Relaxed structures from a DFT study of the reaction Ga (adatom) + As (top layer) → Ga (top layer) + As (adatom) (incorporation of an adatom) on clean Si(001)-2×1, with its top layer of As

They can include metastable forms and reference structures, such as a clean host or a free molecule. Learned potentials proposed many of the starting structures, and made any amorphous part.

A slab (As16GaH32Si96, net moment 1 μB), relaxed in r2SCAN+rVV10 with the first 64 atoms held:
145
Lattice="15.3748 0 0 0 15.3748 0 0 0 25" pbc="T T F"
H 1.922 0.789 6
H 5.766 0.789 6
H 9.609 0.789 6
H 13.453 0.789 6
H 1.922 3.055 6
H 5.766 3.055 6
H 9.609 3.055 6
H 13.453 3.055 6
H 1.922 4.633 6
H 5.766 4.633 6
H 9.609 4.633 6
H 13.453 4.633 6
H 1.922 6.899 6
H 5.766 6.899 6
H 9.609 6.899 6
H 13.453 6.899 6
H 1.922 8.476 6
H 5.766 8.476 6
H 9.609 8.476 6
H 13.453 8.476 6
H 1.922 10.742 6
H 5.766 10.742 6
H 9.609 10.742 6
H 13.453 10.742 6
H 1.922 12.32 6
H 5.766 12.32 6
H 9.609 12.32 6
H 13.453 12.32 6
H 1.922 14.586 6
H 5.766 14.586 6
H 9.609 14.586 6
H 13.453 14.586 6
Si 1.922 1.922 6.968
Si 5.766 1.922 6.968
Si 9.609 1.922 6.968
Si 13.453 1.922 6.968
Si 1.922 5.766 6.968
Si 5.766 5.766 6.968
Si 9.609 5.766 6.968
Si 13.453 5.766 6.968
Si 1.922 9.609 6.968
Si 5.766 9.609 6.968
Si 9.609 9.609 6.968
Si 13.453 9.609 6.968
Si 1.922 13.453 6.968
Si 5.766 13.453 6.968
Si 9.609 13.453 6.968
Si 13.453 13.453 6.968
Si 0 1.922 8.327
Si 3.844 1.922 8.327
Si 7.687 1.922 8.327
Si 11.531 1.922 8.327
Si 0 5.766 8.327
Si 3.844 5.766 8.327
Si 7.687 5.766 8.327
Si 11.531 5.766 8.327
Si 0 9.609 8.327
Si 3.844 9.609 8.327
Si 7.687 9.609 8.327
Si 11.531 9.609 8.327
Si 0 13.453 8.327
Si 3.844 13.453 8.327
Si 7.687 13.453 8.327
Si 11.531 13.453 8.327
Si 3.891 -0.001 9.685
Si 7.65 -0.001 9.686
Si 11.577 -0.001 9.686
Si 15.337 0.001 9.682
Si 3.889 3.844 9.684
Si 7.648 3.845 9.686
Si 11.575 3.845 9.686
Si 15.334 3.844 9.683
Si 3.876 7.682 9.674
Si 7.648 7.687 9.681
Si 11.568 7.689 9.689
Si 15.329 7.687 9.683
Si 3.879 11.535 9.677
Si 7.648 11.531 9.682
Si 11.568 11.53 9.689
Si 15.33 11.532 9.684
Si 1.924 3.845 10.935
Si 9.611 3.847 10.941
Si 1.919 7.689 10.934
Si 9.605 7.701 10.948
Si 1.92 11.531 10.934
Si 9.605 11.521 10.948
Si 1.927 15.373 10.935
Si 9.613 15.37 10.942
Si 13.461 0.003 11.148
Si 5.756 7.683 11.12
Si 5.759 11.532 11.127
Si 5.768 3.843 11.153
Si 13.457 3.844 11.151
Si 13.452 7.688 11.15
Si 13.453 11.533 11.151
Si 5.772 15.372 11.154
Si 1.925 1.921 12.23
Si 9.613 1.922 12.234
Si 1.925 5.767 12.231
Si 9.617 5.776 12.239
Si 1.925 9.61 12.232
Si 9.621 13.444 12.243
Si 1.929 13.451 12.233
Si 9.586 9.612 12.267
Si 5.744 9.603 12.506
Si 5.769 1.921 12.568
Si 13.458 1.923 12.567
Si 5.762 5.774 12.559
Si 13.462 5.766 12.567
Si 13.456 9.61 12.564
Si 5.768 13.444 12.565
Si 13.467 13.46 12.564
Si 0.175 1.922 13.746
Si 3.677 1.921 13.746
Si 7.86 1.923 13.747
Si 11.367 1.924 13.748
Si 0.177 5.768 13.748
Si 3.678 5.766 13.744
Si 7.855 5.75 13.743
Si 0.175 9.612 13.748
Si 3.691 9.608 13.734
Si 11.372 9.62 13.743
Si 0.18 13.45 13.749
Si 3.682 13.451 13.747
Si 11.372 5.766 13.751
Si 7.771 9.613 13.758
Si 7.861 13.471 13.751
Si 11.383 13.459 13.75
As 8.389 7.676 15.146
As 8.4 11.534 15.138
As 0.65 -0.001 15.174
As 3.205 -0.001 15.172
As 8.337 0.006 15.181
As 10.894 0.004 15.174
As 0.65 3.845 15.173
As 3.206 3.844 15.172
As 8.335 3.844 15.177
As 10.891 3.845 15.175
As 0.653 7.691 15.176
As 3.218 7.694 15.165
As 10.934 7.685 15.185
As 0.655 11.529 15.175
As 3.229 11.521 15.168
As 10.967 11.553 15.191
Ga 6.734 9.648 16.448

A slab (As16GaH32Si96, net moment 1 μB), relaxed in r2SCAN+rVV10 with the first 64 atoms held:
145
Lattice="15.3748 0 0 0 15.3748 0 0 0 25" pbc="T T F"
H 1.922 0.789 6
H 5.766 0.789 6
H 9.609 0.789 6
H 13.453 0.789 6
H 1.922 3.055 6
H 5.766 3.055 6
H 9.609 3.055 6
H 13.453 3.055 6
H 1.922 4.633 6
H 5.766 4.633 6
H 9.609 4.633 6
H 13.453 4.633 6
H 1.922 6.899 6
H 5.766 6.899 6
H 9.609 6.899 6
H 13.453 6.899 6
H 1.922 8.476 6
H 5.766 8.476 6
H 9.609 8.476 6
H 13.453 8.476 6
H 1.922 10.742 6
H 5.766 10.742 6
H 9.609 10.742 6
H 13.453 10.742 6
H 1.922 12.32 6
H 5.766 12.32 6
H 9.609 12.32 6
H 13.453 12.32 6
H 1.922 14.586 6
H 5.766 14.586 6
H 9.609 14.586 6
H 13.453 14.586 6
Si 1.922 1.922 6.968
Si 5.766 1.922 6.968
Si 9.609 1.922 6.968
Si 13.453 1.922 6.968
Si 1.922 5.766 6.968
Si 5.766 5.766 6.968
Si 9.609 5.766 6.968
Si 13.453 5.766 6.968
Si 1.922 9.609 6.968
Si 5.766 9.609 6.968
Si 9.609 9.609 6.968
Si 13.453 9.609 6.968
Si 1.922 13.453 6.968
Si 5.766 13.453 6.968
Si 9.609 13.453 6.968
Si 13.453 13.453 6.968
Si 0 1.922 8.327
Si 3.844 1.922 8.327
Si 7.687 1.922 8.327
Si 11.531 1.922 8.327
Si 0 5.766 8.327
Si 3.844 5.766 8.327
Si 7.687 5.766 8.327
Si 11.531 5.766 8.327
Si 0 9.609 8.327
Si 3.844 9.609 8.327
Si 7.687 9.609 8.327
Si 11.531 9.609 8.327
Si 0 13.453 8.327
Si 3.844 13.453 8.327
Si 7.687 13.453 8.327
Si 11.531 13.453 8.327
Si 3.887 0 9.68
Si 7.65 0.001 9.683
Si 11.576 0.001 9.687
Si 15.33 0 9.683
Si 3.882 3.846 9.679
Si 7.654 3.842 9.688
Si 11.565 3.841 9.691
Si 15.331 3.846 9.679
Si 3.887 7.687 9.685
Si 7.646 7.687 9.685
Si 11.572 7.687 9.685
Si 15.329 7.688 9.685
Si 3.88 11.528 9.676
Si 7.656 11.532 9.684
Si 11.57 11.533 9.688
Si 15.332 11.529 9.68
Si 1.923 0.004 10.93
Si 9.611 0.007 10.943
Si 1.919 3.845 10.932
Si 1.921 7.689 10.934
Si 9.608 7.687 10.94
Si 1.921 11.531 10.934
Si 9.608 3.817 10.965
Si 9.611 11.551 10.959
Si 5.766 0.005 11.141
Si 13.457 3.847 11.141
Si 5.761 3.854 11.133
Si 5.762 11.508 11.124
Si 13.458 11.528 11.143
Si 13.457 0 11.155
Si 5.766 7.685 11.152
Si 13.45 7.686 11.154
Si 1.917 1.922 12.23
Si 1.92 5.767 12.23
Si 9.609 5.759 12.234
Si 1.92 9.611 12.233
Si 9.609 9.614 12.236
Si 1.916 13.458 12.225
Si 9.61 1.894 12.289
Si 9.638 13.481 12.266
Si 5.76 1.942 12.541
Si 5.769 13.428 12.515
Si 13.456 1.935 12.557
Si 5.768 5.763 12.566
Si 13.449 5.763 12.567
Si 5.765 9.606 12.567
Si 13.449 9.61 12.566
Si 13.459 13.442 12.559
Si 0.166 1.922 13.746
Si 3.682 1.95 13.724
Si 0.168 5.765 13.743
Si 3.674 5.768 13.741
Si 7.858 5.758 13.749
Si 0.166 9.609 13.744
Si 3.674 9.605 13.746
Si 7.854 9.608 13.749
Si 3.692 13.425 13.718
Si 0.17 13.453 13.747
Si 7.831 13.455 13.732
Si 7.806 1.913 13.766
Si 11.4 1.882 13.781
Si 11.358 5.756 13.751
Si 11.359 9.619 13.752
Si 11.406 13.496 13.785
As 3.236 0.003 15.122
As 0.632 0.001 15.177
As 11.161 0.004 15.24
As 0.644 3.844 15.172
As 3.202 3.848 15.171
As 8.329 3.837 15.181
As 10.889 3.831 15.177
As 0.641 7.687 15.171
As 3.199 7.686 15.173
As 8.331 7.685 15.175
As 10.887 7.687 15.173
As 0.641 11.531 15.171
As 3.202 11.534 15.174
As 8.324 11.543 15.169
As 10.894 11.544 15.178
As 8.057 15.365 15.2
Ga 5.789 14.113 15.912

A slab (As16GaH32Si96, net moment 1 μB), relaxed in r2SCAN+rVV10 with the first 64 atoms held:
145
Lattice="15.3748 0 0 0 15.3748 0 0 0 25" pbc="T T F"
H 1.922 0.789 6
H 5.766 0.789 6
H 9.609 0.789 6
H 13.453 0.789 6
H 1.922 3.055 6
H 5.766 3.055 6
H 9.609 3.055 6
H 13.453 3.055 6
H 1.922 4.633 6
H 5.766 4.633 6
H 9.609 4.633 6
H 13.453 4.633 6
H 1.922 6.899 6
H 5.766 6.899 6
H 9.609 6.899 6
H 13.453 6.899 6
H 1.922 8.476 6
H 5.766 8.476 6
H 9.609 8.476 6
H 13.453 8.476 6
H 1.922 10.742 6
H 5.766 10.742 6
H 9.609 10.742 6
H 13.453 10.742 6
H 1.922 12.32 6
H 5.766 12.32 6
H 9.609 12.32 6
H 13.453 12.32 6
H 1.922 14.586 6
H 5.766 14.586 6
H 9.609 14.586 6
H 13.453 14.586 6
Si 1.922 1.922 6.968
Si 5.766 1.922 6.968
Si 9.609 1.922 6.968
Si 13.453 1.922 6.968
Si 1.922 5.766 6.968
Si 5.766 5.766 6.968
Si 9.609 5.766 6.968
Si 13.453 5.766 6.968
Si 1.922 9.609 6.968
Si 5.766 9.609 6.968
Si 9.609 9.609 6.968
Si 13.453 9.609 6.968
Si 1.922 13.453 6.968
Si 5.766 13.453 6.968
Si 9.609 13.453 6.968
Si 13.453 13.453 6.968
Si 0 1.922 8.327
Si 3.844 1.922 8.327
Si 7.687 1.922 8.327
Si 11.531 1.922 8.327
Si 0 5.766 8.327
Si 3.844 5.766 8.327
Si 7.687 5.766 8.327
Si 11.531 5.766 8.327
Si 0 9.609 8.327
Si 3.844 9.609 8.327
Si 7.687 9.609 8.327
Si 11.531 9.609 8.327
Si 0 13.453 8.327
Si 3.844 13.453 8.327
Si 7.687 13.453 8.327
Si 11.531 13.453 8.327
Si 3.886 -0.001 9.682
Si 7.643 0.001 9.685
Si 11.577 0.001 9.684
Si 3.886 3.843 9.684
Si 7.643 3.841 9.684
Si 11.574 3.841 9.684
Si 15.331 3.843 9.683
Si 3.887 7.689 9.682
Si 7.643 7.69 9.683
Si 11.577 7.69 9.683
Si 15.333 7.689 9.683
Si 3.885 11.532 9.683
Si 7.642 11.53 9.684
Si 11.575 11.53 9.685
Si 15.332 11.532 9.682
Si 15.334 15.373 9.683
Si 9.61 0.004 10.933
Si 1.921 3.843 10.932
Si 9.609 3.828 10.934
Si 1.923 7.688 10.932
Si 9.61 7.705 10.931
Si 1.92 11.532 10.931
Si 9.608 11.527 10.933
Si 1.923 15.373 10.931
Si 5.764 3.838 11.149
Si 13.454 3.838 11.148
Si 5.764 7.694 11.147
Si 13.456 7.694 11.148
Si 13.453 11.532 11.15
Si 5.765 15.373 11.149
Si 13.455 15.373 11.15
Si 5.763 11.533 11.15
Si 1.921 1.92 12.227
Si 9.608 1.915 12.249
Si 1.922 5.766 12.226
Si 9.609 5.768 12.197
Si 1.923 9.611 12.227
Si 9.61 9.615 12.247
Si 1.922 13.453 12.228
Si 9.609 13.453 12.221
Si 5.763 1.915 12.565
Si 13.455 1.916 12.565
Si 5.754 5.767 12.553
Si 13.464 5.767 12.553
Si 5.765 9.614 12.565
Si 13.454 9.615 12.566
Si 5.766 13.453 12.569
Si 13.452 13.453 12.569
Si 0.172 1.92 13.743
Si 3.67 1.919 13.742
Si 0.173 5.766 13.742
Si 3.671 5.766 13.742
Si 7.861 5.774 13.706
Si 11.358 5.774 13.706
Si 0.173 9.612 13.742
Si 3.672 9.61 13.742
Si 0.172 13.452 13.743
Si 3.672 13.453 13.742
Si 7.865 13.451 13.74
Si 11.354 13.451 13.74
Si 7.843 1.874 13.756
Si 11.374 1.875 13.755
Si 7.847 9.645 13.755
Si 11.373 9.646 13.756
As 8.352 3.884 15.118
As 10.872 3.882 15.118
As 8.345 7.655 15.139
As 10.869 7.652 15.138
As 0.643 0 15.17
As 3.2 -0.001 15.171
As 0.642 3.844 15.169
As 3.2 3.843 15.168
As 0.644 7.689 15.169
As 3.201 7.688 15.169
As 0.644 11.532 15.171
As 3.201 11.531 15.17
As 8.333 11.55 15.179
As 10.888 11.551 15.181
As 8.331 15.347 15.185
As 10.885 15.349 15.182
Ga 9.618 5.657 17.08

A slab (As16GaH32Si96, net moment 1 μB), relaxed in r2SCAN+rVV10 with the first 64 atoms held:
145
Lattice="15.3748 0 0 0 15.3748 0 0 0 25" pbc="T T F"
H 1.922 0.789 6
H 5.766 0.789 6
H 9.609 0.789 6
H 13.453 0.789 6
H 1.922 3.055 6
H 5.766 3.055 6
H 9.609 3.055 6
H 13.453 3.055 6
H 1.922 4.633 6
H 5.766 4.633 6
H 9.609 4.633 6
H 13.453 4.633 6
H 1.922 6.899 6
H 5.766 6.899 6
H 9.609 6.899 6
H 13.453 6.899 6
H 1.922 8.476 6
H 5.766 8.476 6
H 9.609 8.476 6
H 13.453 8.476 6
H 1.922 10.742 6
H 5.766 10.742 6
H 9.609 10.742 6
H 13.453 10.742 6
H 1.922 12.32 6
H 5.766 12.32 6
H 9.609 12.32 6
H 13.453 12.32 6
H 1.922 14.586 6
H 5.766 14.586 6
H 9.609 14.586 6
H 13.453 14.586 6
Si 1.922 1.922 6.968
Si 5.766 1.922 6.968
Si 9.609 1.922 6.968
Si 13.453 1.922 6.968
Si 1.922 5.766 6.968
Si 5.766 5.766 6.968
Si 9.609 5.766 6.968
Si 13.453 5.766 6.968
Si 1.922 9.609 6.968
Si 5.766 9.609 6.968
Si 9.609 9.609 6.968
Si 13.453 9.609 6.968
Si 1.922 13.453 6.968
Si 5.766 13.453 6.968
Si 9.609 13.453 6.968
Si 13.453 13.453 6.968
Si 0 1.922 8.327
Si 3.844 1.922 8.327
Si 7.687 1.922 8.327
Si 11.531 1.922 8.327
Si 0 5.766 8.327
Si 3.844 5.766 8.327
Si 7.687 5.766 8.327
Si 11.531 5.766 8.327
Si 0 9.609 8.327
Si 3.844 9.609 8.327
Si 7.687 9.609 8.327
Si 11.531 9.609 8.327
Si 0 13.453 8.327
Si 3.844 13.453 8.327
Si 7.687 13.453 8.327
Si 11.531 13.453 8.327
Si 3.877 -0.001 9.687
Si 7.653 -0.001 9.685
Si 11.566 0.002 9.68
Si 15.34 0.001 9.681
Si 3.886 3.844 9.686
Si 7.645 3.844 9.686
Si 11.575 3.844 9.684
Si 15.331 3.844 9.684
Si 3.877 7.689 9.687
Si 7.652 7.688 9.685
Si 11.566 7.685 9.68
Si 15.34 7.686 9.681
Si 3.885 11.531 9.686
Si 7.647 11.531 9.686
Si 11.578 11.531 9.681
Si 15.328 11.531 9.682
Si 1.921 3.844 10.936
Si 9.61 3.844 10.935
Si 1.919 11.531 10.935
Si 9.614 11.531 10.934
Si 1.92 7.706 10.956
Si 9.609 7.703 10.952
Si 1.92 15.356 10.956
Si 9.61 15.359 10.952
Si 5.766 0.016 11.138
Si 13.452 0.014 11.122
Si 5.765 7.671 11.137
Si 13.452 7.674 11.122
Si 13.453 11.531 11.15
Si 5.765 3.844 11.155
Si 13.453 3.844 11.153
Si 5.767 11.531 11.152
Si 1.919 1.918 12.232
Si 9.612 1.919 12.232
Si 1.919 5.769 12.232
Si 9.612 5.768 12.232
Si 1.892 9.634 12.264
Si 9.64 9.631 12.258
Si 1.893 13.428 12.264
Si 9.641 13.431 12.258
Si 5.768 9.587 12.548
Si 13.453 9.576 12.526
Si 5.769 13.475 12.548
Si 13.454 13.487 12.526
Si 5.766 1.923 12.573
Si 13.453 1.918 12.56
Si 5.765 5.764 12.573
Si 13.453 5.769 12.56
Si 0.167 1.914 13.745
Si 3.669 1.922 13.748
Si 7.862 1.923 13.747
Si 11.365 1.915 13.744
Si 0.166 5.774 13.746
Si 3.669 5.765 13.748
Si 7.862 5.765 13.747
Si 11.365 5.772 13.744
Si 3.681 9.596 13.749
Si 7.855 9.594 13.746
Si 3.682 13.466 13.749
Si 7.856 13.468 13.746
Si 0.112 9.643 13.758
Si 11.415 9.637 13.752
Si 0.113 13.419 13.758
Si 11.416 13.425 13.752
As 3.187 0.001 15.179
As 8.345 0.001 15.178
As 0.637 3.844 15.169
As 3.193 3.844 15.176
As 8.338 3.844 15.176
As 10.894 3.843 15.169
As 0.627 7.702 15.167
As 3.187 7.687 15.179
As 8.345 7.686 15.178
As 10.905 7.7 15.167
As 0.308 11.531 15.209
As 3.242 11.531 15.207
As 8.305 11.531 15.203
As 11.166 11.531 15.195
As 0.627 15.36 15.167
As 10.905 15.361 15.167
Ga 5.761 11.531 15.343

A slab (As16GaH32Si96, net moment 1 μB), relaxed in r2SCAN+rVV10 with the first 64 atoms held:
145
Lattice="15.3748 0 0 0 15.3748 0 0 0 25" pbc="T T F"
H 1.922 0.789 6
H 5.766 0.789 6
H 9.609 0.789 6
H 13.453 0.789 6
H 1.922 3.055 6
H 5.766 3.055 6
H 9.609 3.055 6
H 13.453 3.055 6
H 1.922 4.633 6
H 5.766 4.633 6
H 9.609 4.633 6
H 13.453 4.633 6
H 1.922 6.899 6
H 5.766 6.899 6
H 9.609 6.899 6
H 13.453 6.899 6
H 1.922 8.476 6
H 5.766 8.476 6
H 9.609 8.476 6
H 13.453 8.476 6
H 1.922 10.742 6
H 5.766 10.742 6
H 9.609 10.742 6
H 13.453 10.742 6
H 1.922 12.32 6
H 5.766 12.32 6
H 9.609 12.32 6
H 13.453 12.32 6
H 1.922 14.586 6
H 5.766 14.586 6
H 9.609 14.586 6
H 13.453 14.586 6
Si 1.922 1.922 6.968
Si 5.766 1.922 6.968
Si 9.609 1.922 6.968
Si 13.453 1.922 6.968
Si 1.922 5.766 6.968
Si 5.766 5.766 6.968
Si 9.609 5.766 6.968
Si 13.453 5.766 6.968
Si 1.922 9.609 6.968
Si 5.766 9.609 6.968
Si 9.609 9.609 6.968
Si 13.453 9.609 6.968
Si 1.922 13.453 6.968
Si 5.766 13.453 6.968
Si 9.609 13.453 6.968
Si 13.453 13.453 6.968
Si 0 1.922 8.327
Si 3.844 1.922 8.327
Si 7.687 1.922 8.327
Si 11.531 1.922 8.327
Si 0 5.766 8.327
Si 3.844 5.766 8.327
Si 7.687 5.766 8.327
Si 11.531 5.766 8.327
Si 0 9.609 8.327
Si 3.844 9.609 8.327
Si 7.687 9.609 8.327
Si 11.531 9.609 8.327
Si 0 13.453 8.327
Si 3.844 13.453 8.327
Si 7.687 13.453 8.327
Si 11.531 13.453 8.327
Si 3.887 -0.001 9.682
Si 7.643 0.001 9.685
Si 11.577 0.001 9.684
Si 3.886 3.842 9.684
Si 7.642 3.841 9.684
Si 11.575 3.841 9.684
Si 15.332 3.843 9.683
Si 3.887 7.689 9.682
Si 7.643 7.69 9.683
Si 11.576 7.69 9.683
Si 15.333 7.689 9.683
Si 3.885 11.533 9.683
Si 7.642 11.53 9.685
Si 11.575 11.53 9.685
Si 15.332 11.532 9.682
Si 15.334 15.373 9.683
Si 9.61 0.004 10.933
Si 1.921 3.843 10.932
Si 9.608 3.827 10.933
Si 1.923 7.688 10.932
Si 9.61 7.705 10.931
Si 1.92 11.533 10.931
Si 9.609 11.527 10.933
Si 1.924 15.373 10.931
Si 5.765 -0.001 11.15
Si 5.764 3.838 11.149
Si 13.454 3.837 11.148
Si 5.764 7.694 11.148
Si 13.456 7.694 11.148
Si 13.453 11.533 11.15
Si 13.455 15.372 11.149
Si 5.763 11.533 11.15
Si 1.922 1.92 12.227
Si 9.608 1.915 12.249
Si 1.922 5.766 12.226
Si 9.607 5.766 12.195
Si 1.923 9.611 12.227
Si 9.61 9.615 12.247
Si 1.922 13.453 12.228
Si 9.609 13.453 12.221
Si 5.765 1.916 12.567
Si 13.456 1.916 12.564
Si 5.755 5.766 12.553
Si 13.464 5.766 12.552
Si 5.765 9.615 12.565
Si 13.455 9.615 12.566
Si 5.767 13.453 12.569
Si 13.453 13.453 12.569
Si 0.172 1.92 13.742
Si 3.671 1.919 13.743
Si 0.173 5.766 13.742
Si 3.671 5.765 13.741
Si 7.861 5.77 13.707
Si 11.357 5.768 13.702
Si 0.173 9.612 13.743
Si 3.672 9.61 13.742
Si 0.172 13.452 13.743
Si 3.672 13.453 13.743
Si 7.865 13.453 13.74
Si 11.354 13.452 13.74
Si 7.845 1.88 13.758
Si 11.374 1.876 13.754
Si 7.846 9.648 13.755
Si 11.373 9.649 13.755
As 8.354 3.887 15.128
As 10.876 3.88 15.12
As 10.866 7.649 15.13
As 8.344 7.653 15.133
As 0.643 0 15.17
As 3.2 -0.001 15.171
As 0.644 3.843 15.168
As 3.201 3.843 15.169
As 0.643 7.688 15.169
As 3.2 7.687 15.169
As 0.645 11.532 15.171
As 3.202 11.531 15.17
As 8.333 11.552 15.179
As 10.888 11.553 15.182
As 8.331 15.349 15.184
As 10.885 15.35 15.182
Ga 9.632 5.715 17.081

A slab (As16GaH32Si96, net moment 1 μB), relaxed in r2SCAN+rVV10 with the first 64 atoms held:
145
Lattice="15.3748 0 0 0 15.3748 0 0 0 25" pbc="T T F"
H 1.922 0.789 6
H 5.766 0.789 6
H 9.609 0.789 6
H 13.453 0.789 6
H 1.922 3.055 6
H 5.766 3.055 6
H 9.609 3.055 6
H 13.453 3.055 6
H 1.922 4.633 6
H 5.766 4.633 6
H 9.609 4.633 6
H 13.453 4.633 6
H 1.922 6.899 6
H 5.766 6.899 6
H 9.609 6.899 6
H 13.453 6.899 6
H 1.922 8.476 6
H 5.766 8.476 6
H 9.609 8.476 6
H 13.453 8.476 6
H 1.922 10.742 6
H 5.766 10.742 6
H 9.609 10.742 6
H 13.453 10.742 6
H 1.922 12.32 6
H 5.766 12.32 6
H 9.609 12.32 6
H 13.453 12.32 6
H 1.922 14.586 6
H 5.766 14.586 6
H 9.609 14.586 6
H 13.453 14.586 6
Si 1.922 1.922 6.968
Si 5.766 1.922 6.968
Si 9.609 1.922 6.968
Si 13.453 1.922 6.968
Si 1.922 5.766 6.968
Si 5.766 5.766 6.968
Si 9.609 5.766 6.968
Si 13.453 5.766 6.968
Si 1.922 9.609 6.968
Si 5.766 9.609 6.968
Si 9.609 9.609 6.968
Si 13.453 9.609 6.968
Si 1.922 13.453 6.968
Si 5.766 13.453 6.968
Si 9.609 13.453 6.968
Si 13.453 13.453 6.968
Si 0 1.922 8.327
Si 3.844 1.922 8.327
Si 7.687 1.922 8.327
Si 11.531 1.922 8.327
Si 0 5.766 8.327
Si 3.844 5.766 8.327
Si 7.687 5.766 8.327
Si 11.531 5.766 8.327
Si 0 9.609 8.327
Si 3.844 9.609 8.327
Si 7.687 9.609 8.327
Si 11.531 9.609 8.327
Si 0 13.453 8.327
Si 3.844 13.453 8.327
Si 7.687 13.453 8.327
Si 11.531 13.453 8.327
Si 3.885 0.001 9.683
Si 7.642 -0.001 9.684
Si 11.575 -0.001 9.685
Si 15.332 0.001 9.682
Si 3.886 3.843 9.682
Si 7.644 3.845 9.685
Si 11.577 3.845 9.684
Si 15.334 3.842 9.683
Si 3.886 7.686 9.683
Si 7.642 7.685 9.683
Si 11.575 7.685 9.683
Si 15.331 7.686 9.683
Si 3.887 11.532 9.683
Si 7.644 11.534 9.684
Si 11.576 11.534 9.684
Si 15.332 11.532 9.683
Si 1.92 0.002 10.931
Si 1.923 3.842 10.931
Si 9.61 3.848 10.933
Si 1.921 7.687 10.932
Si 9.609 7.67 10.931
Si 1.923 11.531 10.932
Si 9.61 11.547 10.933
Si 9.608 15.371 10.933
Si 13.454 0.002 11.149
Si 5.765 3.842 11.149
Si 5.763 7.681 11.148
Si 13.454 7.681 11.148
Si 5.765 11.537 11.148
Si 13.455 11.537 11.149
Si 5.763 0.002 11.15
Si 13.455 3.842 11.15
Si 1.922 1.922 12.228
Si 9.61 1.922 12.221
Si 1.921 5.764 12.227
Si 9.609 5.759 12.248
Si 1.922 9.609 12.226
Si 9.611 9.608 12.195
Si 1.922 13.454 12.227
Si 9.61 13.46 12.248
Si 5.766 1.922 12.569
Si 13.452 1.922 12.569
Si 5.763 5.759 12.566
Si 13.453 5.76 12.565
Si 5.754 9.608 12.552
Si 13.464 9.609 12.554
Si 5.763 13.458 12.565
Si 13.456 13.46 12.565
Si 0.172 1.922 13.742
Si 3.672 1.922 13.742
Si 7.865 1.923 13.74
Si 11.354 1.923 13.74
Si 0.171 5.764 13.742
Si 3.671 5.763 13.742
Si 0.173 9.609 13.742
Si 3.671 9.608 13.741
Si 7.862 9.604 13.703
Si 11.357 9.605 13.707
Si 0.173 13.456 13.742
Si 3.672 13.454 13.743
Si 7.845 5.725 13.755
Si 11.372 5.729 13.756
Si 7.845 13.499 13.754
Si 11.375 13.498 13.755
As 8.352 7.726 15.132
As 10.874 7.722 15.137
As 8.348 11.493 15.12
As 10.869 11.493 15.123
As 0.644 0.001 15.171
As 3.202 0 15.171
As 8.334 0.025 15.181
As 10.889 0.026 15.183
As 0.642 3.844 15.17
As 3.2 3.843 15.171
As 8.331 3.821 15.182
As 10.886 3.823 15.18
As 0.643 7.687 15.168
As 3.201 7.686 15.169
As 0.643 11.532 15.168
As 3.201 11.531 15.168
Ga 9.562 9.671 17.077
